Relaxed structures from a DFT study of F on O's site in amorphous InGaZnO4 of low density (5.53 g/cm³)

They can include metastable forms and reference structures, such as a clean host or a free molecule. Learned potentials proposed many of the starting structures, and made any amorphous part.

A periodic cell (1 F, 24 Ga, 24 In, 95 O and 24 Zn atoms, charge +1), relaxed in r2SCAN:
168
Lattice="13.1285 0 0 0 13.1285 0 0 0 13.1285" pbc="T T T"
Ga 11.54 0.312 0.022
O 1.639 11.925 0.045
Zn 6.181 3.56 0.132
O 7.703 0.154 0.152
O 1.331 7.495 0.272
Zn 0.021 10.711 0.297
O 11.219 11.564 0.383
In 5.644 9.902 0.531
Zn 1.448 0.683 0.642
O 0.416 4.057 0.706
O 2.933 5.237 0.715
Ga 6.028 0.394 0.771
In 10.019 6.49 0.782
O 6.066 7.962 0.761
O 3.51 9.672 0.842
Zn 9.842 10.001 0.787
O 10.783 8.442 1.04
O 5.857 5.19 1.146
O 5.262 11.869 1.104
O 12.804 1.007 1.171
Zn 9.345 2.85 1.241
O 8.01 10.565 1.183
O 10.616 4.443 1.307
Zn 0.386 6 1.267
Ga 2.109 8.628 1.458
In 3.237 11.618 1.525
Zn 3.99 1.958 1.77
O 0.607 9.786 1.939
Zn 12.913 2.626 2.023
Ga 4.208 5.099 2.04
O 2.767 0.44 2.116
Zn 12.161 8.555 2.298
O 5.796 1.227 2.398
O 8.751 6.494 2.385
In 6.686 6.916 2.47
O 12.947 6.842 2.848
O 3.854 3.502 2.882
O 9.607 2.605 3.093
O 4.647 6.458 3.21
O 2.443 8.251 3.211
In 7.744 10.75 3.244
Zn 10.812 4.144 3.412
O 12.686 3.591 3.531
O 7.178 8.793 3.5
O 2.996 11.214 3.644
Zn 1.506 9.941 3.856
O 5.894 11.569 3.852
Zn 2.455 0.148 4.035
Ga 5.965 0.31 3.962
O 11.066 8.204 4.152
In 9.323 6.923 4.321
Ga 3.669 7.535 4.326
O 7.702 0.401 4.52
Ga 8.828 1.886 4.545
O 7.17 6.359 4.528
O 9.308 11.003 4.533
Ga 12.725 7.368 4.584
O 1.805 1.83 4.657
Ga 4.462 10.764 4.726
O 4.419 0.854 4.884
In 3.598 3.016 4.93
O 10.409 5.268 4.918
Ga 0.585 3.16 4.982
O 4.677 8.955 5.007
O 0.517 8.905 5.065
F 1.155 12.159 5.149
Zn 10.275 9.557 5.319
O 1.976 4.323 5.413
Ga 6.948 4.794 5.353
O 7.901 3.184 5.482
In 6.719 8.537 5.522
O 9.964 1.034 5.747
O 5.215 4.271 5.656
Zn 9.002 12.472 5.724
O 13.047 6.261 6.011
O 3.134 6.858 5.999
O 8.798 8.18 5.993
O 12.48 3.224 6.327
Ga 1.667 5.784 6.422
O 4.338 11.556 6.371
O 6.989 10.443 6.6
Ga 4.214 0.402 6.721
In 11.4 5.019 6.765
Zn 0.28 9.481 6.815
O 11.402 9.883 6.838
In 11.449 1.602 7.044
Ga 1.165 12.428 7.007
O 3.957 2.386 7.122
O 7.646 5.188 7.056
O 12.559 12.938 7.161
Ga 8.251 3.456 7.356
Ga 5.198 3.721 7.425
O 6.265 7.728 7.427
O 2.57 0.264 7.575
O 10.027 3.394 7.67
In 4.373 7.037 7.741
O 1.391 10.761 7.68
Ga 5.723 11.363 7.696
O 9.307 11.918 7.692
O 10.525 6.699 7.836
In 8.294 6.995 7.806
Zn 11.296 11.653 7.776
O 5.635 0.105 7.886
Ga 8.32 10.304 7.883
O 6.684 2.91 8.148
O 1.644 5.723 8.289
O 4.578 5.088 8.483
In 11.134 8.648 8.534
O 0.137 8.52 8.608
Zn 2.748 1.91 8.673
Zn 2.929 10.22 8.739
O 3.038 8.221 8.767
O 9.002 8.863 8.797
O 1.001 2.54 8.871
O 11.944 4.809 8.947
O 11.36 1.253 9.114
Ga 1.458 7.365 9.143
O 4.737 10.697 9.171
O 7.206 11.018 9.181
Zn 6.008 1.518 9.259
O 11.617 10.631 9.43
Zn 8.393 12.613 9.395
In 10.709 3.086 9.75
In 0.726 4.381 9.748
Ga 10.658 5.979 9.686
O 8.74 6.12 9.718
Zn 0.315 10.104 9.931
O 4.274 2.387 10.129
Zn 6.028 9.513 10.061
In 0.039 1.202 10.233
O 8.7 2.757 10.236
O 6.941 0.38 10.465
In 4.312 4.594 10.484
O 11.05 7.615 10.532
O 2.024 10.645 10.453
Zn 5.495 12.107 10.585
O 6.733 7.951 10.742
O 1.989 0.69 10.79
O 0.838 6.815 10.804
In 8.798 8.019 10.977
O 12.604 3.084 11.105
O 9.39 12.552 11.091
O 2.282 4.394 11.215
O 10.414 4.721 11.161
In 8.281 4.61 11.27
O 4.16 6.535 11.313
In 11.046 11.167 11.327
Ga 2.335 12.107 11.416
O 6.174 4.641 11.489
O 12.381 12.892 11.562
Ga 3.72 1.46 11.678
O 4.083 12.747 11.725
In 8.534 1.393 11.8
Ga 12.583 7.682 11.82
O 6.191 10.632 11.776
O 12.685 9.558 11.851
O 9.381 9.854 11.878
Zn 2.488 6.632 12.135
In 6.026 6.661 12.29
In 8.015 11.454 12.311
O 8.444 6.484 12.471
In 11.723 4.087 12.69
O 12.013 6.3 12.939
O 10.391 1.736 12.955
O 5.169 1.859 13.022
O 8.054 3.184 12.983
Ga 2.05 3.879 12.988
O 2.602 2.139 13.091

A periodic cell (1 F, 24 Ga, 24 In, 95 O and 24 Zn atoms, charge +1), relaxed in HSE06:
168
Lattice="13.1285 0 0 0 13.1285 0 0 0 13.1285" pbc="T T T"
Ga 11.539 0.3 0.033
O 1.656 11.917 0.04
O 7.665 0.139 0.122
Zn 6.197 3.561 0.133
O 1.366 7.479 0.291
Zn 0.032 10.706 0.295
O 11.239 11.551 0.376
In 5.6 9.89 0.499
Zn 1.452 0.676 0.632
O 0.42 4.078 0.69
O 2.952 5.212 0.724
Ga 6.007 0.378 0.767
In 10.005 6.493 0.797
O 6.076 7.972 0.759
O 3.496 9.676 0.844
Zn 9.869 10.005 0.786
O 10.766 8.426 1.073
O 5.243 11.848 1.089
O 12.808 1.01 1.16
Zn 9.372 2.838 1.227
O 5.867 5.196 1.153
O 8.047 10.58 1.199
O 10.628 4.447 1.277
Zn 0.404 6.015 1.276
Ga 2.112 8.623 1.471
In 3.232 11.614 1.538
Zn 4.001 1.955 1.784
O 0.608 9.775 1.938
Zn 12.912 2.649 1.987
Ga 4.223 5.093 2.047
O 2.769 0.434 2.108
Zn 12.159 8.542 2.308
O 5.797 1.195 2.398
O 8.746 6.503 2.395
In 6.686 6.924 2.474
O 3.884 3.5 2.899
O 12.96 6.842 2.863
O 9.587 2.621 3.097
O 4.648 6.465 3.205
O 2.459 8.262 3.22
In 7.741 10.723 3.238
Zn 10.814 4.125 3.43
O 12.68 3.562 3.531
O 7.16 8.787 3.514
O 3.002 11.21 3.646
Zn 1.5 9.935 3.856
O 5.911 11.566 3.853
Zn 2.452 0.161 4.026
Ga 5.973 0.305 3.97
O 11.055 8.181 4.164
In 9.317 6.902 4.33
Ga 3.679 7.537 4.329
O 7.696 0.425 4.547
O 7.171 6.344 4.52
O 9.292 10.995 4.53
Ga 8.829 1.895 4.553
Ga 12.716 7.364 4.594
O 1.819 1.847 4.652
Ga 4.473 10.762 4.72
O 4.429 0.858 4.888
In 3.601 3.02 4.937
O 10.418 5.268 4.928
Ga 0.586 3.16 4.978
O 4.683 8.956 5.011
O 0.501 8.903 5.064
F 1.132 12.185 5.124
Zn 10.267 9.546 5.314
O 1.975 4.319 5.42
Ga 6.943 4.794 5.359
O 7.908 3.197 5.487
In 6.718 8.531 5.531
O 9.977 1.043 5.742
O 5.217 4.266 5.666
Zn 9.009 12.479 5.711
O 13.047 6.25 6.009
O 3.138 6.849 5.997
O 8.786 8.158 5.988
O 12.479 3.218 6.324
Ga 1.665 5.782 6.419
O 4.352 11.561 6.358
O 6.978 10.421 6.621
Ga 4.213 0.396 6.715
In 11.405 5.014 6.769
Zn 0.266 9.488 6.814
O 11.386 9.874 6.844
In 11.458 1.598 7.038
Ga 1.156 12.427 6.986
O 3.967 2.389 7.125
O 7.65 5.196 7.054
O 12.55 12.93 7.154
Ga 8.254 3.47 7.352
Ga 5.198 3.727 7.434
O 6.256 7.701 7.416
O 2.555 0.279 7.535
O 1.415 10.76 7.632
O 10.025 3.402 7.676
In 4.369 7.029 7.734
Ga 5.713 11.357 7.696
O 9.298 11.914 7.69
O 10.525 6.697 7.836
In 8.293 6.995 7.806
Zn 11.29 11.644 7.781
O 5.611 0.096 7.899
Ga 8.314 10.309 7.892
O 6.689 2.923 8.146
O 1.625 5.725 8.284
O 4.571 5.091 8.49
In 11.126 8.648 8.533
O 0.129 8.527 8.611
Zn 2.744 1.912 8.65
Zn 2.923 10.207 8.736
O 3.034 8.202 8.756
O 8.998 8.861 8.788
O 1.01 2.544 8.902
O 11.947 4.814 8.947
O 11.391 1.286 9.104
Ga 1.448 7.367 9.132
Zn 5.999 1.53 9.249
O 4.738 10.681 9.163
O 7.201 11.02 9.186
O 11.605 10.625 9.441
Zn 8.386 12.61 9.401
In 10.712 3.095 9.743
In 0.727 4.38 9.739
Ga 10.649 5.982 9.671
O 8.735 6.128 9.717
Zn 0.299 10.087 9.956
O 4.268 2.408 10.145
Zn 6.037 9.517 10.071
In 0.036 1.222 10.26
O 8.726 2.757 10.262
O 6.946 0.4 10.448
O 2.009 10.666 10.432
In 4.323 4.606 10.492
O 11.045 7.614 10.518
Zn 5.514 12.113 10.575
O 1.971 0.688 10.805
O 0.842 6.845 10.802
O 6.746 7.963 10.773
In 8.803 8.014 10.982
O 12.595 3.106 11.112
O 10.416 4.732 11.144
O 9.372 12.531 11.101
O 2.279 4.426 11.212
In 8.291 4.605 11.276
O 4.181 6.529 11.332
In 11.033 11.177 11.325
Ga 2.342 12.11 11.41
O 6.187 4.653 11.491
O 12.357 12.902 11.556
Ga 3.714 1.467 11.68
O 4.084 12.76 11.693
In 8.529 1.381 11.805
Ga 12.569 7.686 11.794
O 6.197 10.639 11.783
O 12.681 9.551 11.852
O 9.386 9.847 11.879
Zn 2.493 6.63 12.124
In 6.041 6.661 12.299
In 8.019 11.435 12.335
O 8.465 6.48 12.467
In 11.747 4.17 12.664
O 12.012 6.33 12.938
O 10.346 1.668 12.983
O 5.149 1.86 13.046
O 8.059 3.179 12.975
Ga 2.057 3.885 12.98
O 2.587 2.145 13.076

A periodic cell (24 Ga, 24 In, 96 O and 24 Zn atoms), relaxed in r2SCAN:
168
Lattice="13.1285 0 0 0 13.1285 0 0 0 13.1285" pbc="T T T"
Zn 5.987 3.539 0.034
O 3.766 3.07 0.089
Ga 11.389 0.269 0.186
Zn 0.041 10.743 0.24
O 7.796 0.056 0.281
O 1.185 7.77 0.273
Zn 1.271 0.644 0.388
O 11.171 11.491 0.404
In 5.714 9.983 0.564
Ga 6.056 0.347 0.741
O 0.391 3.707 0.722
In 9.865 6.546 0.784
O 6.146 8.03 0.753
O 3.656 9.691 0.82
Zn 9.955 9.923 0.817
O 5.1 11.935 1.018
O 5.688 5.239 1.093
O 2.462 5.284 1.091
Zn 9.319 2.928 1.245
O 10.838 8.351 1.232
O 8.038 10.489 1.19
O 10.611 4.552 1.295
Zn 12.6 7.599 1.31
O 12.742 0.709 1.384
Ga 2.224 8.735 1.388
In 3.022 11.618 1.397
Zn 3.962 2.07 1.839
O 1.121 10.284 1.796
O 2.68 0.556 1.876
Ga 4.075 5.147 2.019
Zn 12.838 2.371 2.095
Zn 0.848 5.123 2.196
O 5.744 1.295 2.303
O 8.636 6.443 2.402
In 6.593 6.94 2.472
O 13.03 6.616 2.887
O 3.846 3.59 3.003
O 9.744 2.631 3.086
O 4.568 6.528 3.186
O 2.378 8.325 3.166
In 7.732 10.771 3.232
Zn 10.887 4.238 3.33
O 12.889 3.704 3.383
O 7.072 8.845 3.486
Zn 1.432 10.019 3.739
O 2.876 11.455 3.742
O 5.868 11.656 3.785
Zn 2.576 0.293 3.868
Ga 5.993 0.401 3.892
In 9.256 6.877 4.342
Ga 3.615 7.635 4.287
O 10.942 8.088 4.27
O 7.743 0.471 4.418
Ga 8.893 1.948 4.524
O 7.107 6.397 4.53
Ga 12.652 7.486 4.471
O 9.283 11.028 4.53
O 1.816 1.829 4.614
Ga 4.416 10.896 4.701
O 4.459 0.952 4.839
O 10.339 5.177 4.898
Ga 0.605 3.15 4.968
In 3.633 3.105 5.006
O 0.428 9.036 4.968
O 4.593 9.075 4.972
Zn 10.241 9.549 5.28
O 1.944 4.347 5.418
Ga 6.943 4.827 5.354
O 7.863 3.187 5.453
In 6.652 8.615 5.505
O 9.99 1.068 5.748
O 5.202 4.433 5.749
Zn 9.011 12.518 5.691
O 12.992 6.318 5.904
O 3.063 6.91 5.933
O 8.714 8.223 5.981
O 12.44 3.209 6.232
Ga 1.584 5.853 6.366
O 4.38 11.658 6.355
O 6.968 10.507 6.574
Ga 4.231 0.449 6.688
In 11.385 5.042 6.723
Zn 0.281 9.638 6.738
O 11.385 9.945 6.785
O 7.696 5.206 7.027
In 11.488 1.583 7.086
O 4.028 2.487 7.085
O 12.65 12.912 7.088
Ga 8.271 3.465 7.327
O 6.218 7.731 7.366
O 2.588 0.463 7.502
Ga 5.248 3.815 7.502
In 4.35 6.99 7.639
O 1.528 10.789 7.598
O 10.031 3.373 7.684
Ga 5.736 11.445 7.712
Zn 11.306 11.702 7.74
O 9.314 11.961 7.666
O 10.481 6.715 7.778
In 8.255 7.045 7.772
Ga 8.316 10.347 7.838
O 5.651 0.195 7.872
Ga 1.164 12.556 7.878
O 6.723 2.97 8.185
O 1.574 5.752 8.231
In 11.127 8.677 8.447
O 0.134 8.566 8.498
Zn 2.83 2.083 8.608
O 4.548 5.136 8.561
O 3.064 8.145 8.72
Zn 2.98 10.102 8.715
O 8.991 8.904 8.758
O 11.905 4.834 8.898
O 11.478 1.31 9.145
O 1.114 2.59 9.078
Ga 1.435 7.408 9.081
O 4.73 10.753 9.149
O 7.21 11.049 9.145
Zn 5.991 1.583 9.292
O 11.639 10.671 9.391
Zn 8.403 12.634 9.394
Ga 10.586 5.986 9.624
O 8.677 6.162 9.689
In 10.689 3.081 9.801
In 0.668 4.469 9.765
O 1.123 12.726 9.765
Zn 0.341 10.141 9.874
O 4.241 2.518 10.111
Zn 6.005 9.616 10.085
O 8.699 2.755 10.329
O 6.972 0.405 10.423
O 10.995 7.656 10.409
In 0.11 1.297 10.464
O 2.121 10.255 10.492
In 4.205 4.683 10.584
Zn 5.466 12.236 10.639
O 0.761 6.878 10.728
O 6.658 8.024 10.754
In 8.736 8.054 10.924
O 12.513 3.21 11.111
Ga 2.237 11.967 11.081
O 9.387 12.555 11.087
O 10.377 4.796 11.155
O 3.786 12.962 11.203
O 2.132 4.602 11.324
In 8.242 4.628 11.296
In 11.072 11.244 11.296
O 6.139 4.717 11.453
O 4.012 6.53 11.582
Ga 12.486 7.762 11.621
O 12.283 13.027 11.734
Ga 3.848 1.641 11.781
O 12.602 9.62 11.808
O 6.197 10.767 11.784
In 8.397 1.408 11.899
O 9.429 9.815 11.889
O 1.869 1.789 12.074
Zn 2.234 6.558 12.272
In 5.964 6.711 12.318
In 8.097 11.418 12.337
O 8.379 6.53 12.434
O 5.59 1.559 12.569
In 11.797 4.307 12.709
O 11.942 6.451 12.846
Ga 2.02 3.632 12.919
O 1.631 11.947 12.857
O 7.958 3.256 13.046
O 10.267 1.689 13.097

A periodic cell (1 F, 24 Ga, 24 In, 95 O and 24 Zn atoms, charge -1), relaxed in r2SCAN:
168
Lattice="13.1285 0 0 0 13.1285 0 0 0 13.1285" pbc="T T T"
Ga 11.465 0.302 0.107
Zn 6.125 3.536 0.063
O 7.705 0.137 0.202
O 2.977 2.409 0.158
O 1.296 7.592 0.212
Zn 1.416 0.738 0.318
Zn 13.119 10.757 0.294
In 5.614 9.952 0.545
O 11.131 11.549 0.457
Ga 5.981 0.427 0.687
O 0.433 4.047 0.701
O 6.089 7.998 0.749
In 10.026 6.474 0.776
Zn 9.812 10.02 0.804
O 2.753 5.406 0.913
O 5.101 11.95 0.916
O 3.528 9.674 0.964
O 12.829 1.002 1.134
O 5.767 5.171 1.092
O 10.704 8.432 1.083
Zn 9.344 2.882 1.229
O 7.933 10.561 1.18
O 10.642 4.453 1.292
Zn 0.534 6.018 1.308
Ga 2.071 8.661 1.48
In 3.108 11.657 1.483
Zn 3.81 1.947 1.938
O 0.54 9.765 1.906
O 2.536 0.467 2.022
Zn 12.97 2.595 2.007
Ga 4.17 5.142 2.077
O 5.661 1.255 2.305
Zn 12.14 8.511 2.27
O 8.735 6.478 2.373
In 6.68 6.958 2.472
O 12.973 6.84 2.87
O 3.856 3.561 2.964
O 9.606 2.652 3.086
O 4.648 6.532 3.199
O 2.342 8.287 3.242
In 7.743 10.797 3.243
Zn 10.863 4.148 3.392
O 12.721 3.555 3.522
O 7.202 8.822 3.494
O 2.914 11.299 3.653
O 5.854 11.603 3.726
Zn 1.831 0.053 3.839
Zn 1.267 10.11 3.832
Ga 5.975 0.352 3.881
F 0.384 11.936 3.987
O 11.107 8.202 4.157
O 7.752 0.381 4.349
In 9.355 6.915 4.297
Ga 3.627 7.608 4.297
Ga 8.83 1.9 4.518
O 7.18 6.359 4.518
O 9.322 10.995 4.518
O 1.805 1.763 4.633
Ga 12.811 7.453 4.613
Ga 4.41 10.805 4.629
O 4.612 0.977 4.941
O 10.393 5.234 4.912
In 3.635 2.955 4.962
Ga 0.602 3.107 4.983
O 4.684 8.998 4.955
O 0.575 8.958 5.19
Zn 10.328 9.567 5.309
Ga 6.961 4.803 5.366
O 7.872 3.16 5.482
O 2 4.239 5.464
In 6.736 8.557 5.502
O 9.955 1.07 5.738
O 5.223 4.32 5.699
Zn 9.081 12.485 5.674
O 13.068 6.218 5.953
O 3.128 6.835 5.955
O 8.827 8.17 5.955
O 12.497 3.2 6.326
O 4.414 11.555 6.293
Ga 1.669 5.744 6.4
O 7.047 10.437 6.6
Ga 4.213 0.338 6.668
In 11.421 4.997 6.747
O 11.426 9.935 6.819
Zn 0.442 9.95 6.807
In 11.505 1.544 7.035
O 3.972 2.382 7.107
O 7.699 5.183 7.055
O 12.632 12.918 7.084
Ga 8.272 3.436 7.355
Ga 5.222 3.695 7.44
O 6.298 7.7 7.377
O 2.575 0.211 7.509
In 4.428 6.952 7.632
Ga 5.74 11.339 7.638
O 10.046 3.389 7.673
O 9.338 11.968 7.659
Ga 1.171 12.144 7.653
O 10.605 6.71 7.816
In 8.366 7.005 7.77
Zn 11.342 11.697 7.785
O 5.605 0.065 7.909
Ga 8.403 10.335 7.873
O 6.705 2.885 8.157
O 1.576 5.681 8.268
Zn 2.737 1.895 8.532
O 4.581 5.063 8.486
O 0.271 8.706 8.549
In 11.245 8.675 8.493
O 3.091 8.008 8.782
O 9.06 8.859 8.753
O 11.973 4.781 8.937
O 1.029 2.447 8.954
O 11.338 1.207 9.1
Ga 1.388 7.351 9.064
O 4.877 10.591 9.128
O 7.311 11.032 9.193
Zn 5.936 1.51 9.272
Zn 3.24 9.769 9.415
O 11.57 10.626 9.432
Zn 8.453 12.666 9.374
O 0.978 12.307 9.599
Ga 10.708 5.974 9.666
O 8.79 6.119 9.686
In 10.739 3.05 9.762
In 0.729 4.297 9.774
Zn 0.361 10.27 9.988
O 4.203 2.428 10.078
Zn 6.262 9.542 10.065
In 0.04 1.031 10.229
O 8.729 2.759 10.258
O 6.981 0.399 10.421
In 4.294 4.607 10.492
O 11.097 7.619 10.501
Zn 5.539 12.119 10.52
O 6.799 7.92 10.734
O 0.824 6.878 10.763
O 2.143 10.288 10.792
In 8.872 7.999 10.958
O 12.566 3.036 11.092
O 9.371 12.558 11.108
O 10.441 4.74 11.156
Ga 2.167 12.131 11.197
O 3.94 12.793 11.248
O 2.262 4.473 11.266
In 8.305 4.613 11.257
In 11.018 11.168 11.34
O 6.188 4.67 11.441
O 4.163 6.531 11.384
O 1.81 0.944 11.515
Ga 3.719 1.497 11.682
O 12.255 12.889 11.656
In 8.481 1.402 11.828
Ga 12.616 7.73 11.841
O 6.185 10.651 11.767
O 12.615 9.604 11.862
O 9.358 9.843 11.889
Zn 2.447 6.744 12.063
In 6.056 6.667 12.299
In 8.01 11.464 12.313
O 8.463 6.475 12.459
O 5.383 1.768 12.675
In 11.777 4.135 12.673
O 10.314 1.712 13.017
O 8.033 3.228 12.988
O 12.044 6.334 12.954
Ga 2.116 3.976 13.058
O 1.607 11.85 13.075

A periodic cell (1 F, 24 Ga, 24 In, 95 O and 24 Zn atoms, charge -1), relaxed in HSE06:
168
Lattice="13.1285 0 0 0 13.1285 0 0 0 13.1285" pbc="T T T"
Ga 11.465 0.28 0.119
Zn 6.152 3.532 0.076
O 7.682 0.112 0.171
O 2.968 2.417 0.162
Zn 1.407 0.714 0.332
O 1.378 7.509 0.272
Zn 0.005 10.737 0.284
O 11.157 11.528 0.443
In 5.623 9.938 0.528
Ga 5.981 0.405 0.697
O 0.442 4.105 0.686
In 9.989 6.497 0.787
O 6.09 7.988 0.755
Zn 9.836 10.031 0.806
O 3.55 9.681 0.941
O 5.111 11.925 0.922
O 12.819 1.009 1.131
O 5.779 5.153 1.127
O 2.757 5.315 1.061
Zn 9.393 2.881 1.203
O 10.663 4.471 1.245
O 10.642 8.43 1.202
O 7.939 10.555 1.181
Zn 0.839 5.975 1.519
Ga 2.123 8.653 1.468
In 3.126 11.649 1.477
Zn 3.823 1.934 1.937
Zn 12.939 2.647 1.933
O 0.567 9.722 1.877
O 2.548 0.449 2.013
Ga 4.224 5.092 2.153
Zn 12.193 8.428 2.217
O 5.665 1.216 2.316
O 8.722 6.459 2.391
In 6.682 6.952 2.482
O 13.014 6.808 2.913
O 3.921 3.508 3.02
O 9.594 2.684 3.083
O 4.671 6.514 3.237
O 2.38 8.272 3.23
In 7.728 10.763 3.233
Zn 10.874 4.147 3.392
O 12.726 3.534 3.507
O 7.164 8.813 3.496
O 2.931 11.28 3.635
Zn 1.816 0.054 3.817
Zn 1.279 10.088 3.802
O 5.874 11.604 3.756
Ga 5.985 0.352 3.904
F 0.385 11.92 3.955
O 11.107 8.158 4.181
In 9.356 6.893 4.308
Ga 3.641 7.601 4.311
O 7.753 0.421 4.375
Ga 8.84 1.927 4.519
O 7.187 6.349 4.523
O 9.302 10.997 4.493
O 1.806 1.75 4.646
Ga 12.805 7.455 4.64
Ga 4.416 10.803 4.633
O 10.406 5.23 4.917
O 4.622 0.968 4.968
In 3.633 2.929 4.998
Ga 0.598 3.092 4.969
O 4.681 8.997 4.967
O 0.583 8.96 5.178
Zn 10.322 9.565 5.266
Ga 6.95 4.805 5.377
O 7.885 3.181 5.491
O 1.994 4.224 5.459
In 6.726 8.545 5.501
Zn 9.077 12.505 5.644
O 9.973 1.086 5.727
O 5.222 4.311 5.717
O 8.806 8.162 5.94
O 13.074 6.216 5.97
O 3.13 6.818 5.962
O 12.495 3.196 6.314
O 4.403 11.544 6.299
Ga 1.67 5.725 6.399
O 7.023 10.418 6.598
Ga 4.208 0.32 6.678
In 11.426 4.992 6.743
O 11.404 9.937 6.794
Zn 0.433 9.954 6.793
In 11.502 1.555 7.036
O 3.981 2.39 7.13
O 7.686 5.19 7.063
O 12.61 12.928 7.08
Ga 8.274 3.454 7.356
O 6.277 7.681 7.363
O 2.568 0.221 7.506
Ga 5.224 3.706 7.457
In 4.415 6.947 7.639
Ga 5.731 11.327 7.643
O 9.318 11.967 7.637
O 10.042 3.406 7.686
Ga 1.149 12.172 7.663
O 10.584 6.708 7.79
In 8.349 7.011 7.758
Ga 8.388 10.339 7.85
Zn 11.323 11.691 7.762
O 5.588 0.052 7.921
O 6.71 2.895 8.16
O 1.573 5.68 8.269
Zn 2.741 1.891 8.54
O 4.58 5.071 8.505
O 0.239 8.7 8.52
In 11.217 8.684 8.452
O 9.041 8.864 8.725
O 3.072 8.005 8.77
O 11.979 4.805 8.927
O 1.052 2.46 9.002
Ga 1.363 7.359 9.027
O 11.377 1.263 9.101
O 4.867 10.583 9.129
O 7.292 11.03 9.168
Zn 5.937 1.517 9.265
Zn 3.211 9.786 9.362
O 11.551 10.626 9.418
Zn 8.428 12.653 9.369
Ga 10.677 5.982 9.622
O 0.966 12.349 9.603
O 8.765 6.135 9.675
In 10.746 3.074 9.772
In 0.727 4.306 9.771
Zn 0.344 10.296 9.944
O 4.204 2.451 10.113
Zn 6.255 9.551 10.067
In 0.039 1.059 10.26
O 8.751 2.757 10.284
O 6.973 0.406 10.417
O 11.062 7.642 10.429
In 4.304 4.618 10.508
Zn 5.532 12.124 10.527
O 0.803 6.932 10.741
O 2.122 10.312 10.748
O 6.796 7.938 10.755
In 8.859 7.995 10.945
O 12.565 3.102 11.113
O 10.431 4.766 11.117
O 9.354 12.527 11.092
Ga 2.159 12.142 11.191
O 3.929 12.805 11.242
O 2.257 4.529 11.285
In 8.308 4.608 11.263
In 11.014 11.175 11.323
O 4.17 6.521 11.412
O 1.804 0.944 11.534
O 6.194 4.685 11.458
O 12.234 12.899 11.647
Ga 3.717 1.501 11.7
Ga 12.537 7.755 11.749
In 8.481 1.385 11.83
O 12.601 9.609 11.841
O 6.196 10.658 11.769
O 9.37 9.828 11.89
Zn 2.417 6.782 11.98
In 6.064 6.674 12.302
In 8.021 11.444 12.319
O 8.461 6.479 12.448
In 11.834 4.329 12.632
O 5.363 1.762 12.719
O 11.938 6.446 12.888
O 8.047 3.223 12.974
O 10.248 1.609 13.056
Ga 2.129 3.987 13.061
O 1.621 11.835 13.073
